Relaxed structures from a DFT study of Cd on Sn's site in free-standing monolayer 1T-SnSe2

They can include metastable forms and reference structures, such as a clean host or a free molecule. Learned potentials proposed many of the starting structures, and made any amorphous part.

A slab (CdSe72Sn35, charge +1, net moment 1 μB), relaxed in HSE06:
108
Lattice="22.9362 0 0 -11.4681 19.8634 0 0 0 19" pbc="T T F"
Se 20.806 1.252 7.407
Se 11.495 17.377 7.406
Se 18.942 4.583 7.628
Se 13.447 14.098 7.628
Se 7.564 17.6 7.565
Se 17.106 1.125 7.709
Se 9.534 14.238 7.708
Se 15.235 4.432 7.817
Se 11.462 10.964 7.816
Se 5.688 14.288 7.789
Se 3.757 17.633 7.79
Se 9.552 1.091 7.943
Se 13.337 1.098 7.862
Se 7.679 4.425 7.925
Se 11.463 4.409 7.892
Se -1.885 7.716 7.918
Se 5.727 7.713 7.942
Se 9.557 7.709 7.892
Se 13.374 7.713 7.866
Se 17.188 7.763 7.874
Se -3.815 11.032 7.943
Se 3.795 10.988 7.922
Se 7.626 10.988 7.86
Se 15.324 10.99 7.874
Se 1.873 14.316 7.899
Se -5.721 14.361 7.919
Se -0.048 17.644 7.924
Se 5.767 1.096 8.006
Se 2.069 1.187 8.028
Se 0.105 4.285 8.009
Se 3.839 4.432 8.006
Se 1.907 7.671 7.992
Se -0.003 11.013 7.954
Se -1.926 14.343 7.955
Se -3.864 17.668 7.995
Se -7.698 17.8 8.01
Cd 11.302 19.757 8.565
Sn 20.777 3.386 8.948
Sn 13.328 16.285 8.948
Sn 9.543 16.564 9.091
Sn 7.657 19.833 9.091
Sn 17.153 3.299 9.301
Sn 7.632 13.235 9.349
Sn 11.44 13.192 9.3
Sn 5.73 16.542 9.273
Sn 13.386 3.298 9.432
Sn 15.283 6.618 9.423
Sn 19.088 6.658 9.414
Sn 9.556 9.93 9.431
Sn 13.38 9.913 9.423
Sn 3.815 13.232 9.436
Sn 15.316 13.189 9.413
Sn 1.906 16.538 9.437
Sn 3.818 19.843 9.35
Sn 9.607 3.309 9.492
Sn 5.85 3.369 9.519
Sn -0.011 6.59 9.534
Sn 11.478 6.618 9.456
Sn 7.676 6.652 9.492
Sn -1.908 9.923 9.508
Sn 1.903 9.917 9.527
Sn 5.736 9.931 9.475
Sn 17.201 9.923 9.484
Sn -3.822 13.238 9.509
Sn -0.003 13.233 9.51
Sn -5.76 16.547 9.536
Sn -1.921 16.541 9.529
Sn 0.008 19.853 9.478
Sn 7.673 0.014 9.555
Sn 3.88 0.14 9.643
Sn 2.069 3.278 9.644
Sn 3.855 6.626 9.553
Se 9.649 18.803 10.519
Se 19.239 2.189 10.715
Se 11.521 15.552 10.714
Se 7.706 15.499 10.794
Se 5.816 18.775 10.794
Se 15.355 2.187 10.938
Se -1.961 5.364 10.883
Se 17.213 5.462 10.928
Se 9.578 12.191 10.937
Se 13.343 12.163 10.928
Se -7.798 15.471 10.883
Se 3.872 15.469 10.945
Se 11.529 2.202 11.039
Se 9.59 5.529 11.042
Se 13.402 5.507 11
Se -3.83 8.795 11.045
Se 11.477 8.84 11
Se 15.278 8.812 11.013
Se 7.677 8.87 11.038
Se -5.76 12.137 11.046
Se 5.756 12.164 10.987
Se 1.952 18.754 10.988
Se 7.739 2.231 11.094
Se 1.886 5.47 11.139
Se 5.808 5.575 11.093
Se -0.015 8.798 11.089
Se 3.828 8.828 11.086
Se -1.917 12.128 11.076
Se 1.927 12.142 11.056
Se -3.85 15.44 11.09
Se 0.018 15.448 11.057
Se -5.783 18.751 11.141
Se -1.902 18.752 11.089
Se 4.088 2.351 11.192
Se 0.681 1.676 11.594
Se -9.672 19.597 11.587

A slab (CdSe72Sn35, charge +1, net moment 1 μB), relaxed in HSE06:
108
Lattice="22.9362 0 0 -11.4681 19.8634 0 0 0 19" pbc="T T F"
Se 19.225 3.759 7.638
Se 20.499 1.751 7.747
Se 15.306 4.397 7.838
Se 17.007 0.956 7.852
Se 13.313 1.068 7.922
Se 11.454 4.404 7.909
Se 9.545 7.722 7.918
Se 13.39 7.733 7.874
Se 7.639 11.034 7.913
Se 15.307 11.05 7.924
Se 11.472 11.06 7.906
Se 5.72 14.337 7.9
Se 9.569 14.375 7.9
Se 3.755 17.603 7.923
Se 7.628 17.686 7.854
Se 9.511 1.093 7.976
Se 7.617 4.401 7.994
Se 5.712 7.706 7.989
Se 17.313 7.694 7.988
Se -3.796 11.008 8.018
Se -0.012 10.986 8.011
Se 3.81 11.014 7.966
Se -1.916 14.324 7.992
Se 1.882 14.305 7.955
Se -5.716 14.353 7.986
Se 13.379 14.417 7.983
Se -3.833 17.648 8.006
Se -0.024 17.635 7.968
Se 11.518 17.72 8.03
Se 5.679 1.097 8.076
Se 3.79 4.397 8.091
Se -1.947 7.64 8.129
Se 1.891 7.698 8.062
Se -7.635 17.67 8.061
Se 1.891 1.117 8.168
Se -0.035 4.404 8.209
Sn 17.162 3.191 9.342
Sn 13.362 3.292 9.445
Sn 15.291 6.609 9.407
Sn 5.711 16.542 9.444
Sn 7.498 19.856 9.419
Sn 9.553 3.307 9.526
Sn 7.658 6.621 9.528
Sn 11.473 6.622 9.453
Sn 5.748 9.936 9.516
Sn 9.565 9.942 9.466
Sn 13.373 9.941 9.457
Sn -5.763 9.978 9.525
Sn -0.001 13.238 9.55
Sn 3.824 13.237 9.503
Sn -7.645 13.261 9.52
Sn 7.65 13.253 9.458
Sn 11.469 13.271 9.493
Sn 1.885 16.519 9.519
Sn 9.553 16.588 9.453
Sn 3.725 19.803 9.505
Sn -0.04 19.852 9.522
Sn 5.746 3.3 9.626
Sn 3.846 6.621 9.619
Sn 1.931 9.933 9.576
Sn -1.89 9.969 9.617
Sn -3.827 13.255 9.562
Sn -1.921 16.548 9.55
Sn -5.73 16.554 9.589
Sn -3.828 19.856 9.581
Sn 1.955 3.289 9.731
Sn 0.044 6.63 9.697
Sn -9.525 16.576 9.655
Sn -7.642 19.834 9.707
Sn -3.82 6.847 9.808
Sn -1.781 3.294 9.895
Cd -11.287 19.806 9.906
Se 17.243 5.407 10.934
Se 9.415 18.833 10.944
Se 15.3 2.22 11.002
Se 13.419 5.509 10.991
Se 11.487 8.824 11.019
Se 15.295 8.792 11.02
Se 9.557 12.15 11.028
Se 13.375 12.124 11.046
Se 7.635 15.474 11.003
Se 5.696 18.743 11.038
Se 7.689 2.213 11.143
Se 11.491 2.216 11.063
Se 19.023 2.185 11.053
Se 9.599 5.53 11.063
Se 7.675 8.846 11.063
Se 3.85 8.852 11.133
Se -5.749 12.133 11.103
Se 1.923 12.145 11.106
Se -1.904 12.163 11.145
Se 5.754 12.157 11.053
Se -7.612 15.379 11.144
Se -3.809 15.438 11.134
Se 0.002 15.442 11.108
Se 3.831 15.445 11.056
Se 11.416 15.46 11.088
Se 1.882 18.744 11.091
Se -1.89 18.754 11.12
Se 1.952 5.542 11.248
Se 5.779 5.535 11.151
Se -0.002 8.854 11.19
Se -5.656 18.743 11.184
Se 3.878 2.21 11.259
Se -1.971 5.548 11.26
Se -3.852 8.962 11.256
Se -9.353 18.618 11.339
Se 0.054 2.234 11.362

A slab (CdSe72Sn35), relaxed in HSE06:
108
Lattice="22.9362 0 0 -11.4681 19.8634 0 0 0 19" pbc="T T F"
Se 20.881 1.2 7.65
Se 11.48 17.486 7.65
Se 7.571 17.614 7.724
Se 17.137 1.114 7.847
Se 18.964 4.549 7.77
Se 13.422 14.151 7.768
Se 9.533 14.284 7.846
Se 13.353 1.102 7.942
Se 2.124 1.226 7.922
Se 15.253 4.429 7.924
Se 7.631 11.013 7.941
Se 11.462 10.996 7.923
Se 5.685 14.305 7.886
Se 3.763 17.634 7.886
Se 5.778 1.096 8.025
Se 9.564 1.098 7.989
Se 0.078 4.314 8.049
Se 7.685 4.437 7.968
Se 11.474 4.419 7.963
Se 3.838 4.456 8.027
Se -1.896 7.713 8.002
Se 1.902 7.694 8.03
Se 5.732 7.733 7.989
Se 9.564 7.727 7.962
Se 13.381 7.726 7.957
Se 17.192 7.759 7.972
Se -3.825 11.033 8.024
Se -0.015 11.018 8.017
Se 3.792 11.004 7.981
Se 15.315 11.01 7.971
Se -1.933 14.341 8.015
Se 1.868 14.32 7.968
Se -5.736 14.364 8
Se -0.041 17.645 7.98
Se -3.852 17.664 8.027
Se -7.691 17.773 8.044
Cd 11.42 19.838 9.004
Sn 20.813 3.359 9.113
Sn 13.316 16.348 9.111
Sn 9.54 16.59 9.284
Sn 7.669 19.83 9.284
Sn 17.165 3.29 9.433
Sn 7.624 13.245 9.45
Sn 11.432 13.222 9.431
Sn 5.728 16.549 9.394
Sn 9.597 3.313 9.541
Sn 13.386 3.302 9.516
Sn 5.826 3.363 9.535
Sn 11.476 6.626 9.53
Sn 15.286 6.621 9.518
Sn 19.097 6.642 9.515
Sn 7.667 6.654 9.541
Sn 5.73 9.931 9.534
Sn 9.553 9.942 9.514
Sn 13.377 9.928 9.517
Sn 3.808 13.234 9.508
Sn 15.3 13.218 9.512
Sn 1.897 16.543 9.508
Sn 3.814 19.844 9.451
Sn -0.002 19.859 9.533
Sn 7.648 0.025 9.588
Sn 3.815 0.153 9.647
Sn 0.009 6.573 9.587
Sn 3.846 6.61 9.59
Sn -1.909 9.919 9.581
Sn 1.901 9.912 9.576
Sn 17.197 9.929 9.57
Sn -0.012 13.235 9.57
Sn -3.832 13.25 9.58
Sn -5.771 16.584 9.583
Sn -1.933 16.554 9.574
Sn 2.042 3.225 9.65
Se 9.529 18.743 10.791
Se 19.202 2.207 10.879
Se 7.665 15.465 10.931
Se 11.513 15.526 10.877
Se 5.758 18.769 10.931
Se 15.33 2.192 11.042
Se -1.936 5.366 10.989
Se 17.208 5.478 11.038
Se 9.563 12.18 11.04
Se 13.348 12.165 11.036
Se -7.789 15.507 10.986
Se 3.843 15.461 11.031
Se 7.735 2.244 11.126
Se 11.515 2.209 11.099
Se 9.586 5.535 11.096
Se 13.395 5.515 11.082
Se 5.812 5.575 11.127
Se -3.828 8.8 11.129
Se -0.012 8.795 11.144
Se 3.825 8.822 11.129
Se 11.473 8.844 11.081
Se 15.278 8.821 11.102
Se 7.671 8.868 11.099
Se -5.762 12.15 11.127
Se -1.923 12.132 11.141
Se 1.914 12.136 11.114
Se 5.736 12.148 11.062
Se -3.857 15.456 11.141
Se -0.001 15.452 11.113
Se -1.915 18.764 11.127
Se 1.92 18.756 11.062
Se 4.084 2.356 11.199
Se 1.907 5.464 11.156
Se -5.78 18.781 11.153
Se 0.571 1.696 11.35
Se -9.705 19.501 11.35

A slab (CdSe72Sn35, net moment 2 μB), relaxed in HSE06:
108
Lattice="22.9362 0 0 -11.4681 19.8634 0 0 0 19" pbc="T T F"
Se 1.97 1.137 7.927
Se 5.738 1.103 7.94
Se 9.557 1.103 7.941
Se 13.378 1.103 7.941
Se 17.198 1.104 7.939
Se 20.964 1.139 7.926
Se -0.001 4.425 7.932
Se 3.825 4.418 7.939
Se 7.643 4.413 7.944
Se 11.468 4.414 7.944
Se 15.292 4.414 7.944
Se 19.111 4.418 7.939
Se -1.912 7.728 7.94
Se 1.912 7.728 7.94
Se 5.734 7.725 7.941
Se 9.556 7.725 7.944
Se 13.379 7.726 7.944
Se 17.201 7.726 7.941
Se -3.823 11.036 7.943
Se 0 11.037 7.941
Se 3.823 11.035 7.943
Se 7.645 11.035 7.941
Se 11.468 11.038 7.946
Se 15.291 11.035 7.942
Se -5.732 14.344 7.942
Se -1.911 14.346 7.941
Se 1.911 14.346 7.941
Se 5.732 14.344 7.941
Se 9.555 14.342 7.941
Se 13.381 14.342 7.942
Se 11.468 17.587 7.928
Se -7.637 17.651 7.934
Se -3.82 17.655 7.942
Se 0 17.657 7.943
Se 3.82 17.656 7.941
Se 7.637 17.651 7.934
Cd -0.002 0.002 9.496
Sn 3.815 0 9.502
Sn 7.646 0 9.504
Sn 11.468 0 9.504
Sn 15.29 0 9.503
Sn 19.12 0.001 9.502
Sn -1.909 3.305 9.501
Sn 1.908 3.304 9.499
Sn 5.729 3.308 9.509
Sn 9.555 3.311 9.506
Sn 13.38 3.311 9.505
Sn 17.206 3.309 9.508
Sn -3.824 6.623 9.503
Sn 0 6.616 9.497
Sn 3.823 6.622 9.504
Sn 7.645 6.62 9.505
Sn 11.468 6.621 9.505
Sn 15.291 6.62 9.506
Sn -5.734 9.932 9.505
Sn -1.911 9.931 9.503
Sn 1.91 9.931 9.503
Sn 5.734 9.932 9.504
Sn 9.557 9.932 9.506
Sn 13.378 9.933 9.507
Sn -7.645 13.242 9.505
Sn -3.823 13.244 9.504
Sn 0 13.242 9.504
Sn 3.823 13.244 9.503
Sn 7.645 13.241 9.504
Sn 11.468 13.247 9.51
Sn -9.561 16.558 9.503
Sn -5.739 16.556 9.5
Sn -1.913 16.552 9.504
Sn 1.912 16.552 9.503
Sn 5.738 16.555 9.498
Sn 9.56 16.559 9.503
Se 3.83 2.212 11.071
Se 7.648 2.208 11.067
Se 11.468 2.207 11.066
Se 15.288 2.208 11.066
Se 19.105 2.213 11.071
Se 0 2.274 11.074
Se -1.913 5.52 11.065
Se 1.912 5.519 11.065
Se 5.736 5.52 11.067
Se 9.557 5.518 11.068
Se 13.379 5.518 11.068
Se 17.2 5.52 11.066
Se -3.823 8.828 11.067
Se 0 8.825 11.063
Se 3.823 8.829 11.067
Se 7.644 8.828 11.066
Se 11.468 8.827 11.069
Se 15.291 8.828 11.066
Se -5.734 12.138 11.068
Se -1.912 12.138 11.065
Se 1.912 12.138 11.065
Se 5.734 12.138 11.068
Se 9.556 12.136 11.068
Se 13.38 12.136 11.068
Se -7.645 15.448 11.068
Se 0 15.45 11.065
Se 7.644 15.447 11.067
Se 11.468 15.439 11.073
Se -3.825 15.451 11.065
Se 3.825 15.451 11.064
Se -9.501 18.728 11.074
Se 9.5 18.729 11.074
Se -5.732 18.76 11.067
Se -1.911 18.76 11.068
Se 1.911 18.76 11.067
Se 5.732 18.761 11.066

A slab (CdSe72Sn35, charge -1, net moment 1 μB), relaxed in r2SCAN+rVV10:
108
Lattice="22.8928 0 0 -11.4464 19.8258 0 0 0 19" pbc="T T F"
Se 9.527 1.101 7.938
Se 13.342 1.105 7.919
Se 17.151 1.114 7.904
Se 20.931 1.171 7.889
Se 0.013 4.423 7.949
Se 11.436 4.401 7.937
Se 15.26 4.408 7.931
Se 19.083 4.423 7.945
Se -1.902 7.719 7.931
Se 1.906 7.713 7.942
Se 5.714 7.697 7.942
Se 9.53 7.699 7.935
Se 13.352 7.704 7.931
Se 17.17 7.712 7.931
Se -3.811 11.015 7.921
Se 0.002 11.017 7.922
Se 3.815 11.01 7.919
Se 7.625 10.995 7.913
Se 11.447 11.002 7.917
Se 15.268 11.003 7.921
Se -5.712 14.317 7.914
Se -1.903 14.319 7.917
Se 1.906 14.318 7.907
Se 5.719 14.312 7.889
Se 9.533 14.286 7.885
Se 13.375 14.299 7.913
Se 11.47 17.536 7.854
Se -7.609 17.633 7.919
Se -3.811 17.623 7.929
Se -0.003 17.626 7.918
Se 3.808 17.626 7.894
Se 7.624 17.626 7.854
Se 1.964 1.145 7.957
Se 5.706 1.099 7.97
Se 3.796 4.393 7.983
Se 7.612 4.395 7.957
Sn 19.122 0.017 9.44
Sn 5.75 16.535 9.446
Sn 9.58 16.548 9.411
Cd 0 0 9.503
Sn 11.447 0 9.499
Sn 15.274 0.006 9.478
Sn -1.883 3.273 9.528
Sn 9.528 3.301 9.52
Sn 13.357 3.304 9.505
Sn 17.187 3.303 9.504
Sn -3.812 6.606 9.51
Sn -0.006 6.597 9.52
Sn 3.804 6.603 9.531
Sn 7.622 6.601 9.521
Sn 11.444 6.606 9.509
Sn 15.266 6.607 9.507
Sn -5.723 9.913 9.5
Sn -1.908 9.911 9.5
Sn 1.907 9.912 9.501
Sn 5.723 9.913 9.499
Sn 9.54 9.914 9.497
Sn 13.355 9.915 9.499
Sn -7.635 13.22 9.489
Sn -3.819 13.219 9.492
Sn 0.003 13.22 9.49
Sn 3.824 13.224 9.478
Sn 7.643 13.222 9.467
Sn 11.453 13.229 9.479
Sn -5.741 16.523 9.496
Sn -1.911 16.522 9.495
Sn 1.918 16.525 9.478
Sn 13.329 16.553 9.473
Sn -3.827 19.82 9.52
Sn 1.866 3.278 9.588
Sn 5.696 3.291 9.553
Sn -7.675 19.81 9.56
Se 3.835 15.431 11.041
Se 7.65 15.432 11.016
Se 5.741 18.727 11.028
Se 9.481 18.679 11.043
Se 3.823 2.199 11.146
Se 7.639 2.2 11.105
Se 11.449 2.199 11.081
Se 15.258 2.202 11.07
Se 19.055 2.193 11.082
Se -0.023 2.292 11.146
Se -1.929 5.528 11.087
Se 1.915 5.54 11.114
Se 5.728 5.515 11.109
Se 9.541 5.508 11.092
Se 13.35 5.506 11.082
Se 17.158 5.51 11.086
Se -3.822 8.823 11.078
Se 0 8.824 11.082
Se 3.822 8.831 11.086
Se 7.632 8.816 11.08
Se 11.445 8.809 11.077
Se 15.258 8.811 11.079
Se -5.723 12.114 11.068
Se -1.905 12.122 11.068
Se 1.917 12.127 11.064
Se 5.733 12.129 11.056
Se 9.54 12.113 11.057
Se 13.349 12.107 11.068
Se -7.637 15.402 11.055
Se -3.814 15.418 11.068
Se 0.011 15.425 11.062
Se 11.433 15.403 11.05
Se -9.482 18.655 11.112
Se -5.703 18.712 11.095
Se -1.895 18.721 11.08
Se 1.92 18.724 11.06

A slab (CdSe72Sn35, charge -1, net moment 1 μB), relaxed in HSE06:
108
Lattice="22.9362 0 0 -11.4681 19.8634 0 0 0 19" pbc="T T F"
Se 11.469 17.538 7.823
Se 9.557 1.108 7.948
Se -3.817 11.032 7.934
Se 0.002 11.039 7.941
Se 3.82 11.033 7.937
Se 7.635 11.009 7.927
Se 11.469 11.01 7.922
Se 15.303 11.009 7.925
Se -5.722 14.339 7.903
Se -1.905 14.348 7.923
Se 1.909 14.348 7.925
Se 5.725 14.34 7.907
Se 9.536 14.298 7.886
Se 13.402 14.299 7.886
Se -7.625 17.672 7.883
Se -3.814 17.663 7.922
Se 0.002 17.663 7.934
Se 3.817 17.663 7.926
Se 7.627 17.671 7.885
Se 5.733 1.116 7.958
Se 13.382 1.108 7.95
Se 17.203 1.116 7.96
Se 1.961 1.173 7.961
Se 20.976 1.173 7.961
Se 0.001 4.439 7.997
Se 3.8 4.411 8.005
Se 7.633 4.409 7.971
Se 11.469 4.407 7.961
Se 15.305 4.409 7.972
Se 19.138 4.412 8.006
Se -1.904 7.731 7.967
Se 1.907 7.732 7.968
Se 5.725 7.713 7.962
Se 9.552 7.709 7.952
Se 13.385 7.709 7.952
Se 17.213 7.713 7.961
Sn 9.596 16.569 9.396
Sn 13.343 16.571 9.397
Cd 0.002 0.001 9.497
Sn 3.787 0 9.501
Sn 7.635 0 9.501
Sn 11.469 0 9.504
Sn 15.304 0.001 9.505
Sn 19.151 0.002 9.5
Sn 5.71 3.305 9.546
Sn 9.55 3.309 9.521
Sn 13.388 3.309 9.523
Sn 17.228 3.306 9.548
Sn -3.813 6.622 9.539
Sn 0.001 6.618 9.547
Sn 3.815 6.622 9.539
Sn 7.639 6.616 9.524
Sn 11.469 6.617 9.516
Sn 15.299 6.616 9.525
Sn -5.733 9.932 9.501
Sn -1.91 9.935 9.508
Sn 1.913 9.935 9.509
Sn 5.735 9.932 9.503
Sn 9.557 9.929 9.496
Sn 13.381 9.929 9.495
Sn -3.828 13.248 9.479
Sn 0.002 13.247 9.49
Sn 3.831 13.249 9.483
Sn 7.655 13.242 9.466
Sn 11.47 13.246 9.455
Sn 15.284 13.242 9.463
Sn -5.757 16.558 9.456
Sn -1.917 16.555 9.484
Sn 1.921 16.555 9.487
Sn 5.76 16.559 9.46
Sn -1.871 3.293 9.605
Sn 1.873 3.295 9.605
Se 9.564 12.134 11.036
Se 13.376 12.134 11.035
Se -5.742 12.151 11.041
Se 5.746 12.152 11.045
Se 11.469 15.426 11.004
Se -7.667 15.451 10.996
Se -3.835 15.455 11.033
Se 0.001 15.456 11.047
Se 3.838 15.455 11.037
Se 7.672 15.454 10.999
Se -9.508 18.69 11.039
Se -5.735 18.748 11.044
Se 5.74 18.749 11.047
Se 9.512 18.691 11.038
Se 3.842 2.192 11.118
Se 7.653 2.201 11.081
Se 11.469 2.201 11.074
Se 15.285 2.202 11.084
Se 19.096 2.192 11.12
Se 5.745 5.525 11.099
Se 9.561 5.517 11.082
Se 13.376 5.517 11.083
Se 17.193 5.526 11.1
Se -1.931 5.566 11.116
Se 1.934 5.566 11.116
Se 7.65 8.832 11.069
Se 11.469 8.827 11.063
Se 15.288 8.833 11.068
Se -3.832 8.855 11.077
Se 0.001 8.854 11.081
Se 3.835 8.855 11.078
Se -1.915 12.155 11.052
Se 1.918 12.155 11.054
Se -1.912 18.756 11.057
Se 1.914 18.756 11.06
Se 0.002 2.326 11.177

A slab (CdSe72Sn35, charge -2), relaxed in r2SCAN+rVV10:
108
Lattice="22.8928 0 0 -11.4464 19.8258 0 0 0 19" pbc="T T F"
Se 5.741 1.098 7.941
Se 9.545 1.103 7.933
Se 13.345 1.104 7.931
Se 17.152 1.099 7.94
Se 20.898 1.15 7.887
Se 1.993 1.15 7.885
Se -0.001 4.419 7.887
Se 3.822 4.421 7.936
Se 7.631 4.407 7.944
Se 11.445 4.407 7.946
Se 15.26 4.407 7.943
Se 19.07 4.421 7.937
Se -1.91 7.722 7.9
Se 1.909 7.722 7.899
Se 5.73 7.716 7.929
Se 9.539 7.711 7.948
Se 13.353 7.712 7.948
Se 17.162 7.717 7.93
Se -3.819 11.016 7.911
Se -0.001 11.021 7.901
Se 3.818 11.015 7.909
Se 7.631 11.008 7.934
Se 15.261 11.009 7.936
Se -5.716 14.314 7.912
Se -1.905 14.317 7.907
Se 1.904 14.317 7.906
Se 5.716 14.312 7.909
Se 9.529 14.304 7.946
Se 13.364 14.305 7.948
Se 11.446 17.52 7.89
Se -7.618 17.614 7.899
Se -3.806 17.617 7.911
Se -0.001 17.623 7.914
Se 3.806 17.618 7.908
Se 7.618 17.614 7.897
Se 11.447 11.015 7.951
Sn 3.746 0.002 9.497
Sn 7.616 0 9.5
Sn 11.446 0 9.499
Sn 15.277 0.001 9.497
Sn 19.146 0.001 9.499
Sn -1.873 3.244 9.494
Sn 1.872 3.244 9.492
Sn 5.696 3.29 9.514
Sn 9.53 3.301 9.517
Sn 13.362 3.301 9.515
Sn 17.195 3.29 9.513
Sn -3.808 6.595 9.492
Sn 0 6.578 9.467
Sn 3.808 6.596 9.491
Sn 7.623 6.604 9.516
Sn 11.446 6.609 9.522
Sn 15.269 6.604 9.516
Sn -5.724 9.913 9.499
Sn -1.907 9.904 9.474
Sn 1.907 9.904 9.473
Sn 5.723 9.913 9.497
Sn 9.54 9.922 9.521
Sn 13.353 9.922 9.522
Sn -7.639 13.231 9.504
Sn -3.823 13.223 9.483
Sn 0 13.217 9.477
Sn 3.823 13.222 9.479
Sn 7.639 13.23 9.502
Sn 11.446 13.248 9.524
Sn -5.749 16.537 9.483
Sn -1.916 16.525 9.483
Sn 1.916 16.525 9.481
Sn 5.748 16.536 9.48
Sn -9.574 16.581 9.502
Sn 9.572 16.581 9.5
Cd -11.447 19.823 9.51
Se -1.918 5.521 11.046
Se 1.918 5.521 11.045
Se 0 8.809 11.043
Se 1.908 12.113 11.049
Se 3.828 2.211 11.098
Se 7.639 2.209 11.088
Se 11.447 2.203 11.085
Se 15.253 2.209 11.086
Se 19.064 2.213 11.098
Se 0.001 2.312 11.108
Se 5.729 5.514 11.085
Se 9.541 5.509 11.092
Se 13.351 5.509 11.091
Se 17.162 5.513 11.085
Se -3.815 8.817 11.061
Se 3.815 8.818 11.06
Se 7.628 8.811 11.086
Se 11.446 8.806 11.096
Se 15.264 8.811 11.087
Se -5.717 12.11 11.068
Se -1.907 12.113 11.05
Se 5.716 12.11 11.065
Se 9.537 12.105 11.094
Se 13.354 12.105 11.095
Se -7.625 15.404 11.059
Se -3.815 15.42 11.055
Se 0.001 15.419 11.053
Se 3.816 15.42 11.052
Se 7.623 15.403 11.057
Se 11.445 15.407 11.106
Se -9.443 18.672 11.115
Se -5.705 18.728 11.056
Se -1.9 18.722 11.067
Se 1.902 18.723 11.065
Se 5.705 18.729 11.053
Se 9.445 18.67 11.114

A slab (CdSe72Sn35, charge -2, net moment 2 μB), relaxed in r2SCAN+rVV10:
108
Lattice="22.8928 0 0 -11.4464 19.8258 0 0 0 19" pbc="T T F"
Se 1.994 1.136 7.812
Se -0.012 4.413 7.843
Se 5.768 1.087 7.874
Se 9.563 1.097 7.905
Se 13.368 1.08 7.934
Se 20.902 1.09 7.92
Se 3.836 4.444 7.851
Se 7.662 4.419 7.884
Se 11.45 4.415 7.912
Se 15.283 4.404 7.929
Se 19.06 4.403 7.916
Se -1.917 7.719 7.893
Se 1.911 7.715 7.871
Se 5.74 7.737 7.893
Se 9.552 7.713 7.916
Se 13.359 7.72 7.927
Se 17.167 7.699 7.916
Se -3.808 11.025 7.923
Se -0.015 11.03 7.912
Se 3.829 11.031 7.92
Se 7.628 11.043 7.946
Se 15.245 11.03 7.938
Se -5.727 14.313 7.933
Se -1.907 14.302 7.927
Se 1.905 14.318 7.941
Se -7.631 17.597 7.897
Se -3.816 17.618 7.906
Se 0.015 17.622 7.93
Se 17.179 1.075 7.973
Se 11.458 11.044 7.957
Se 5.721 14.311 7.965
Se 9.531 14.344 8.009
Se 13.342 14.313 7.97
Se 3.807 17.615 7.958
Se 7.623 17.606 7.988
Se 11.408 17.554 7.966
Sn 3.774 0.023 9.415
Sn 1.909 3.255 9.376
Sn 5.72 3.301 9.439
Sn 0.008 6.584 9.434
Sn 3.82 6.599 9.44
Cd -0.001 0.001 9.498
Sn 7.626 0.008 9.469
Sn 11.447 0 9.5
Sn 9.541 3.304 9.475
Sn 13.362 3.301 9.501
Sn 17.185 3.285 9.519
Sn 21.006 3.263 9.466
Sn -3.808 6.596 9.48
Sn 7.633 6.61 9.472
Sn 11.449 6.61 9.492
Sn 15.267 6.603 9.498
Sn -5.723 9.912 9.503
Sn -1.905 9.905 9.485
Sn 1.906 9.904 9.476
Sn 5.723 9.913 9.495
Sn 9.54 9.921 9.518
Sn 13.351 9.92 9.517
Sn -7.638 13.229 9.525
Sn -3.82 13.222 9.506
Sn -0.003 13.215 9.507
Sn 3.814 13.215 9.521
Sn -5.739 16.54 9.485
Sn -1.915 16.524 9.5
Sn 1.906 16.521 9.522
Sn -9.56 16.562 9.538
Sn 3.82 19.817 9.531
Sn 7.627 13.226 9.553
Sn 11.438 13.241 9.566
Sn 5.727 16.524 9.559
Sn 9.537 16.57 9.624
Sn 7.671 19.803 9.586
Se 3.824 2.221 11.011
Se 7.64 2.212 11.041
Se 0.039 2.27 11.035
Se -1.894 5.511 11.033
Se 1.917 5.481 10.989
Se 5.726 5.516 11.029
Se -0.009 8.782 11.042
Se 3.82 8.783 11.046
Se -5.732 18.752 11.029
Se 11.431 2.203 11.07
Se 15.261 2.206 11.096
Se 19.078 2.227 11.106
Se 9.54 5.508 11.055
Se 13.352 5.523 11.074
Se 17.173 5.512 11.072
Se -3.797 8.795 11.066
Se 7.616 8.795 11.072
Se 11.459 8.795 11.086
Se 15.253 8.8 11.081
Se -5.72 12.126 11.089
Se -1.911 12.105 11.074
Se 1.897 12.111 11.079
Se 5.707 12.088 11.099
Se 9.533 12.11 11.125
Se 13.361 12.105 11.109
Se -7.614 15.422 11.089
Se -3.835 15.422 11.074
Se -0.002 15.41 11.087
Se 3.785 15.404 11.111
Se 7.61 15.38 11.146
Se -9.456 18.736 11.081
Se -1.921 18.746 11.066
Se 1.884 18.727 11.094
Se 5.679 18.738 11.126
Se 11.457 15.411 11.159
Se 9.452 18.689 11.188
